Relaxed structures: Fm-3m Ag(111) on Cmmm Nb5B6(010)

12 cells of Ag(111) on 8 of Nb5B6(010), with [3-2-1] along [10-2]; the film is strained by +0.5% and −4.4% in the plane and +1.8% along its normal. The learned potential PET-MAD placed the film on the substrate, for up to three pairs of terminations. DFT then relaxed up to 6 Å on each side of the interface, with the rest of the substrate held and the rest of the film rigid, and the same atoms of each slab alone.

The interface (Ag60B96Nb80), relaxed in r2SCAN+rVV10:
236
Lattice="3.1517 6.5985 0 -9.4551 6.5985 0 0 0 46.08" pbc="T T F"
Nb -1.578 3.298 6.572
Nb 1.574 3.298 6.572
Nb -7.881 6.598 6.572
Nb -4.73 6.598 6.572
Nb -1.578 6.598 6.572
Nb 1.574 6.598 6.572
Nb -4.729 9.897 6.572
Nb -1.578 9.897 6.572
B -0.002 1.646 7.275
B -6.305 4.945 7.275
B -3.154 4.945 7.275
B -0.002 4.945 7.275
B -6.305 8.244 7.275
B -3.154 8.244 7.275
B -0.002 8.244 7.275
B -6.305 11.543 7.275
B -1.579 1.648 8.216
B -4.73 4.947 8.216
B -1.579 4.947 8.216
B 1.573 4.947 8.216
B -7.882 8.246 8.216
B -4.73 8.246 8.216
B -1.579 8.246 8.216
B -4.73 11.546 8.216
Nb -3.155 3.298 9.116
Nb -0.003 3.298 9.116
Nb -6.307 6.597 9.116
Nb -3.155 6.597 9.116
Nb -0.003 6.597 9.116
Nb 3.148 6.597 9.116
Nb -6.307 9.896 9.116
Nb -3.155 9.896 9.116
B -1.579 1.649 10.016
B -4.731 4.948 10.016
B -1.579 4.948 10.016
B 1.573 4.948 10.016
B -7.882 8.247 10.016
B -4.731 8.247 10.016
B -1.579 8.247 10.016
B -4.731 11.546 10.016
B -0.002 1.65 10.97
B -6.305 4.949 10.97
B -3.154 4.949 10.97
B -0.002 4.949 10.97
B -6.305 8.248 10.97
B -3.154 8.248 10.97
B -0.002 8.248 10.97
B -6.305 11.548 10.97
Nb -4.728 3.299 11.703
Nb -1.576 3.299 11.703
Nb 1.576 3.299 11.703
Nb -7.879 6.598 11.703
Nb -4.728 6.598 11.703
Nb -1.576 6.598 11.703
Nb 1.576 6.598 11.703
Nb -4.728 9.898 11.703
Nb 0 1.65 13.525
Nb -6.303 4.949 13.525
Nb -3.152 4.949 13.525
Nb 0 4.949 13.525
Nb -6.303 8.248 13.525
Nb -3.152 8.248 13.525
Nb 0 8.248 13.525
Nb -6.303 11.547 13.525
B -4.728 3.299 14.275
B -1.576 3.299 14.275
B 1.576 3.299 14.275
B -7.879 6.598 14.275
B -4.728 6.598 14.275
B -1.576 6.599 14.275
B 1.576 6.598 14.275
B -4.728 9.898 14.275
B 0 0 15.31
B -3.152 3.299 15.31
B 0 3.299 15.31
B -6.303 6.598 15.31
B -3.152 6.598 15.31
B 0 6.599 15.31
B -6.303 9.898 15.31
B -3.152 9.898 15.31
Nb -1.576 1.65 16.06
Nb -4.728 4.949 16.06
Nb -1.576 4.949 16.06
Nb 1.576 4.949 16.06
Nb -7.879 8.248 16.06
Nb -4.728 8.248 16.06
Nb -1.576 8.248 16.06
Nb -4.728 11.547 16.06
Nb 0 0 17.882
Nb -3.152 3.299 17.882
Nb 0 3.299 17.882
Nb -6.303 6.598 17.882
Nb -3.152 6.598 17.882
Nb 0 6.599 17.882
Nb -6.303 9.898 17.882
Nb -3.152 9.898 17.882
B -1.576 1.65 18.619
B -4.728 4.949 18.619
B -1.576 4.949 18.619
B 1.576 4.949 18.619
B -7.879 8.248 18.619
B -4.728 8.248 18.619
B -1.576 8.248 18.619
B -4.728 11.547 18.619
B 0 1.65 19.58
B -6.303 4.949 19.58
B -3.152 4.949 19.58
B 0 4.949 19.58
B -6.303 8.248 19.58
B -3.152 8.248 19.58
B 0 8.248 19.58
B -6.303 11.547 19.58
Nb -4.728 3.299 20.482
Nb -1.576 3.299 20.482
Nb 1.576 3.299 20.482
Nb -7.879 6.598 20.482
Nb -4.728 6.598 20.482
Nb -1.576 6.598 20.482
Nb 1.576 6.598 20.482
Nb -4.728 9.898 20.482
B 0 1.65 21.384
B -6.303 4.949 21.384
B -3.152 4.949 21.384
B 0 4.949 21.384
B -6.303 8.248 21.384
B -3.152 8.248 21.384
B 0 8.248 21.384
B -6.303 11.547 21.384
B -1.576 1.65 22.344
B -4.728 4.949 22.344
B -1.576 4.949 22.344
B 1.576 4.949 22.344
B -7.879 8.248 22.344
B -4.728 8.248 22.344
B -1.576 8.248 22.344
B -4.728 11.547 22.344
Nb 0.001 0.001 23.068
Nb -3.151 3.299 23.074
Nb -0.001 3.3 23.07
Nb -6.304 6.598 23.069
Nb -3.151 6.598 23.073
Nb -0.001 6.599 23.073
Nb -6.303 9.898 23.069
Nb -3.152 9.897 23.071
Nb -1.571 1.657 24.911
Nb -4.728 4.943 24.91
Nb -1.573 4.952 24.937
Nb 1.576 4.952 24.905
Nb -4.726 8.243 24.912
Nb -1.579 8.242 24.93
Nb -7.881 8.251 24.918
Nb -4.727 11.545 24.925
B -3.15 3.295 25.703
B -0.001 3.311 25.712
B -9.45 6.603 25.703
B -6.306 6.597 25.7
B -3.148 6.587 25.721
B -0.001 6.607 25.711
B -6.303 9.896 25.693
B -3.153 9.889 25.709
B -1.571 3.314 26.642
B 1.575 3.3 26.623
B -7.881 6.598 26.634
B -4.731 6.59 26.631
B 1.586 6.613 26.623
B -4.728 9.896 26.629
B -1.581 9.879 26.637
B -1.573 6.596 26.656
Nb -0.01 1.662 27.476
Nb -6.258 4.947 27.463
Nb -3.24 4.915 27.488
Nb 0.109 4.977 27.492
Nb -3.222 8.236 27.487
Nb -6.284 8.251 27.455
Nb 0.061 8.261 27.479
Nb -6.365 11.538 27.455
Ag -7.857 6.418 29.55
Ag -4.873 10.198 29.609
Ag -7.625 9.161 29.837
Ag -5.14 7.466 29.933
Ag -3.11 3.117 29.988
Ag 2.087 5.271 30.036
Ag -0.242 6.877 29.98
Ag -0.839 1.385 30.093
Ag -0.545 4.109 30.062
Ag -5.411 4.754 30.089
Ag -2.811 5.903 30.069
Ag -2.499 8.634 30.124
Ag -8.556 7.806 32.344
Ag -5.945 8.944 32.301
Ag -5.657 11.671 32.295
Ag 1.155 3.947 32.421
Ag -1.207 5.615 32.447
Ag -6.223 6.203 32.384
Ag -0.926 8.365 32.446
Ag -3.335 10.046 32.431
Ag -1.481 2.858 32.467
Ag -3.83 4.527 32.452
Ag 1.41 6.696 32.467
Ag -3.586 7.291 32.452
Ag 0.127 2.664 34.808
Ag -2.237 4.313 34.808
Ag 0.389 5.413 34.808
Ag -4.601 5.963 34.808
Ag 3.016 6.513 34.808
Ag -1.975 7.063 34.808
Ag -6.965 7.613 34.808
Ag 0.652 8.162 34.808
Ag -4.338 8.712 34.808
Ag -1.712 9.812 34.808
Ag -6.702 10.362 34.808
Ag -4.076 11.462 34.808
Ag -0.884 1.367 37.189
Ag -3.248 3.017 37.189
Ag -0.621 4.116 37.189
Ag -5.611 4.666 37.189
Ag 2.005 5.216 37.189
Ag -2.985 5.766 37.189
Ag -7.975 6.316 37.189
Ag -0.358 6.866 37.189
Ag -5.349 7.415 37.189
Ag -2.722 8.515 37.189
Ag -7.712 9.065 37.189
Ag -5.086 10.165 37.189
Ag -1.627 2.826 39.599
Ag 0.999 3.926 39.599
Ag -3.991 4.476 39.599
Ag -1.364 5.576 39.599
Ag -6.355 6.126 39.599
Ag 1.262 6.675 39.599
Ag -3.728 7.225 39.599
Ag -8.718 7.775 39.599
Ag -1.102 8.325 39.599
Ag -6.092 8.875 39.599
Ag -3.466 9.975 39.599
Ag -5.829 11.624 39.599

The strained slab of Fm-3m Ag(111) alone (Ag60), relaxed in r2SCAN+rVV10:
60
Lattice="3.1517 6.5985 0 -9.4551 6.5985 0 0 0 23.04" pbc="T T F"
Ag -0.735 1.417 6.729
Ag -3.099 3.067 6.729
Ag -0.472 4.167 6.731
Ag -5.462 4.717 6.729
Ag 2.154 5.267 6.729
Ag -2.837 5.816 6.73
Ag -7.827 6.367 6.73
Ag -0.21 6.917 6.727
Ag -5.2 7.466 6.73
Ag -2.574 8.567 6.729
Ag -7.565 9.116 6.729
Ag -4.939 10.215 6.728
Ag -1.48 2.872 9.136
Ag 1.146 3.973 9.136
Ag -3.844 4.523 9.136
Ag -1.218 5.622 9.136
Ag -6.208 6.171 9.137
Ag 1.409 6.722 9.136
Ag -3.582 7.272 9.136
Ag -8.571 7.821 9.136
Ag -0.956 8.372 9.136
Ag -5.946 8.921 9.136
Ag -3.319 10.021 9.137
Ag -5.682 11.671 9.137
Ag 0.131 2.682 11.521
Ag -2.233 4.332 11.521
Ag 0.393 5.432 11.521
Ag -4.597 5.981 11.521
Ag 3.02 6.531 11.521
Ag -1.971 7.081 11.521
Ag -6.961 7.631 11.521
Ag 0.656 8.181 11.521
Ag -4.334 8.731 11.521
Ag -1.708 9.831 11.521
Ag -6.698 10.38 11.521
Ag -4.072 11.48 11.521
Ag -0.88 1.385 13.902
Ag -3.244 3.035 13.902
Ag -0.617 4.135 13.902
Ag -5.607 4.685 13.902
Ag 2.009 5.234 13.902
Ag -2.981 5.784 13.902
Ag -7.971 6.334 13.902
Ag -0.354 6.884 13.902
Ag -5.345 7.434 13.902
Ag -2.718 8.534 13.902
Ag -7.708 9.084 13.902
Ag -5.082 10.183 13.902
Ag -1.623 2.845 16.313
Ag 1.003 3.945 16.313
Ag -3.987 4.495 16.313
Ag -1.36 5.594 16.313
Ag -6.351 6.144 16.313
Ag 1.266 6.694 16.313
Ag -3.724 7.244 16.313
Ag -8.714 7.794 16.313
Ag -1.098 8.344 16.313
Ag -6.088 8.893 16.313
Ag -3.462 9.993 16.313
Ag -5.825 11.643 16.313

The interface (Ag60B96Nb80), relaxed in r2SCAN+rVV10:
236
Lattice="3.1517 6.5985 0 -9.4551 6.5985 0 0 0 46.08" pbc="T T F"
Nb -0.002 1.648 6.58
Nb -6.306 4.947 6.58
Nb -3.154 4.947 6.58
Nb -0.002 4.947 6.58
Nb -6.306 8.247 6.58
Nb -3.154 8.247 6.58
Nb -0.002 8.247 6.58
Nb -6.306 11.546 6.58
B -1.577 3.294 7.318
B 1.574 3.294 7.318
B -7.881 6.593 7.318
B -4.729 6.594 7.318
B -1.577 6.593 7.318
B 1.574 6.593 7.318
B -4.729 9.893 7.318
B -1.577 9.893 7.318
B -3.153 3.297 8.301
B -0.001 3.297 8.301
B -6.304 6.597 8.301
B -3.153 6.597 8.301
B -0.001 6.597 8.301
B 3.151 6.597 8.301
B -6.304 9.896 8.301
B -3.153 9.896 8.301
Nb -1.574 1.647 9.058
Nb -4.726 4.946 9.058
Nb -1.574 4.946 9.058
Nb 1.577 4.946 9.058
Nb -7.878 8.245 9.058
Nb -4.726 8.245 9.058
Nb -1.574 8.245 9.058
Nb -4.726 11.545 9.058
Nb 0 0.001 10.883
Nb -3.151 3.3 10.883
Nb 0 3.3 10.883
Nb -6.303 6.599 10.883
Nb -3.151 6.599 10.883
Nb 0 6.599 10.883
Nb -6.303 9.898 10.883
Nb -3.151 9.898 10.883
B -1.576 1.65 11.613
B -4.728 4.949 11.613
B -1.576 4.949 11.613
B 1.576 4.949 11.613
B -7.879 8.248 11.613
B -4.728 8.248 11.613
B -1.576 8.248 11.613
B -4.728 11.547 11.613
B 0 1.65 12.574
B -6.303 4.949 12.574
B -3.152 4.949 12.574
B 0 4.949 12.574
B -6.303 8.248 12.574
B -3.152 8.248 12.574
B 0 8.248 12.574
B -6.303 11.547 12.574
Nb -4.728 3.299 13.476
Nb -1.576 3.299 13.476
Nb 1.576 3.299 13.476
Nb -7.879 6.598 13.476
Nb -4.728 6.598 13.476
Nb -1.576 6.598 13.476
Nb 1.576 6.598 13.476
Nb -4.728 9.898 13.476
B 0 1.65 14.378
B -6.303 4.949 14.378
B -3.152 4.949 14.378
B 0 4.949 14.378
B -6.303 8.248 14.378
B -3.152 8.248 14.378
B 0 8.248 14.378
B -6.303 11.547 14.378
B -1.576 1.65 15.338
B -4.728 4.949 15.338
B -1.576 4.949 15.338
B 1.576 4.949 15.338
B -7.879 8.248 15.338
B -4.728 8.248 15.338
B -1.576 8.248 15.338
B -4.728 11.547 15.338
Nb 0 0 16.076
Nb -3.152 3.299 16.076
Nb 0 3.299 16.076
Nb -6.303 6.598 16.076
Nb -3.152 6.598 16.076
Nb 0 6.599 16.076
Nb -6.303 9.898 16.076
Nb -3.152 9.898 16.076
Nb -1.576 1.65 17.898
Nb -4.728 4.949 17.898
Nb -1.576 4.949 17.898
Nb 1.576 4.949 17.898
Nb -7.879 8.248 17.898
Nb -4.728 8.248 17.898
Nb -1.576 8.248 17.898
Nb -4.728 11.547 17.898
B 0 0 18.648
B -3.152 3.299 18.648
B 0 3.299 18.648
B -6.303 6.598 18.648
B -3.152 6.598 18.648
B 0 6.599 18.648
B -6.303 9.898 18.648
B -3.152 9.898 18.648
B -4.728 3.299 19.683
B -1.576 3.299 19.683
B 1.576 3.299 19.683
B -7.879 6.598 19.683
B -4.728 6.598 19.683
B -1.576 6.598 19.683
B 1.576 6.598 19.683
B -4.728 9.898 19.683
Nb 0 1.65 20.433
Nb -6.303 4.949 20.433
Nb -3.152 4.949 20.433
Nb 0 4.949 20.433
Nb -6.303 8.248 20.433
Nb -3.152 8.248 20.433
Nb 0 8.248 20.433
Nb -6.303 11.547 20.433
Nb -4.728 3.299 22.255
Nb -1.576 3.299 22.255
Nb 1.576 3.299 22.255
Nb -7.879 6.598 22.255
Nb -4.728 6.598 22.255
Nb -1.576 6.598 22.255
Nb 1.576 6.598 22.255
Nb -4.728 9.898 22.255
B 0 1.648 22.994
B -3.152 4.948 22.994
B 0 4.949 22.994
B -6.303 4.95 22.993
B -6.303 8.25 22.994
B -3.152 8.247 22.994
B 0 8.249 22.994
B -6.304 11.546 22.995
B -1.577 1.648 23.954
B -1.577 4.948 23.953
B 1.576 4.947 23.956
B -4.726 4.95 23.953
B -7.879 8.248 23.955
B -1.575 8.249 23.953
B -4.727 8.251 23.955
B -4.728 11.549 23.955
Nb -0.002 3.296 24.845
Nb -6.3 6.605 24.849
Nb -3.153 6.6 24.849
Nb 0.001 6.597 24.848
Nb -3.151 9.9 24.844
Nb -3.151 3.299 24.852
Nb 3.149 6.594 24.853
Nb -6.302 9.899 24.859
B -1.578 1.641 25.796
B -1.578 4.95 25.785
B 1.579 4.938 25.802
B -4.724 4.955 25.791
B -7.877 8.243 25.792
B -1.574 8.247 25.785
B -4.729 8.261 25.802
B -4.731 11.557 25.794
B -0.005 1.635 26.667
B -3.152 4.949 26.671
B 0 4.947 26.664
B -6.299 4.962 26.662
B -3.152 8.248 26.666
B 0.001 8.249 26.67
B -6.3 8.258 26.675
B -6.305 11.544 26.679
Nb -1.609 9.894 27.448
Nb -1.545 3.304 27.452
Nb 1.526 3.272 27.478
Nb -7.865 6.606 27.473
Nb -4.724 6.604 27.467
Nb -1.567 6.598 27.451
Nb 1.55 6.587 27.476
Nb -4.673 9.929 27.479
Ag -3.087 4.781 29.586
Ag -0.11 8.561 29.634
Ag -0.368 5.828 29.924
Ag -2.847 7.533 29.855
Ag -7.774 8.083 29.977
Ag -2.591 10.245 30.034
Ag -4.907 11.853 29.991
Ag -0.628 3.118 30.068
Ag 1.978 4.271 30.054
Ag -5.499 6.36 30.104
Ag 2.28 7.002 30.111
Ag -5.21 9.086 30.081
Ag -4.026 3.443 32.293
Ag -1.161 7.311 32.301
Ag -1.704 1.816 32.426
Ag 0.948 2.9 32.441
Ag -1.439 4.568 32.38
Ag 1.192 5.661 32.444
Ag -3.769 6.177 32.356
Ag -8.755 6.741 32.441
Ag -3.515 8.919 32.43
Ag -6.412 5.068 32.47
Ag -6.154 7.829 32.471
Ag -5.882 10.588 32.45
Ag -0.085 1.584 34.808
Ag -2.448 3.234 34.808
Ag 0.178 4.333 34.808
Ag -4.812 4.883 34.808
Ag -2.186 5.983 34.808
Ag -7.176 6.533 34.808
Ag 0.441 7.083 34.808
Ag -4.55 7.633 34.808
Ag -1.923 8.732 34.808
Ag -6.913 9.282 34.808
Ag -4.287 10.382 34.808
Ag -6.651 12.032 34.808
Ag -0.832 3.037 37.19
Ag 1.794 4.136 37.19
Ag -3.196 4.686 37.19
Ag -0.57 5.786 37.19
Ag -5.56 6.336 37.19
Ag 2.057 6.886 37.19
Ag -2.933 7.436 37.19
Ag -7.924 7.985 37.19
Ag -0.307 8.535 37.19
Ag -5.297 9.085 37.19
Ag -2.671 10.185 37.19
Ag -5.035 11.835 37.19
Ag -1.838 1.747 39.6
Ag 0.788 2.846 39.6
Ag -4.202 3.396 39.6
Ag -1.576 4.496 39.6
Ag -6.566 5.046 39.6
Ag 1.051 5.596 39.6
Ag -3.939 6.146 39.6
Ag -8.93 6.696 39.6
Ag -1.313 7.245 39.6
Ag -6.303 7.795 39.6
Ag -3.677 8.895 39.6
Ag -6.041 10.545 39.6
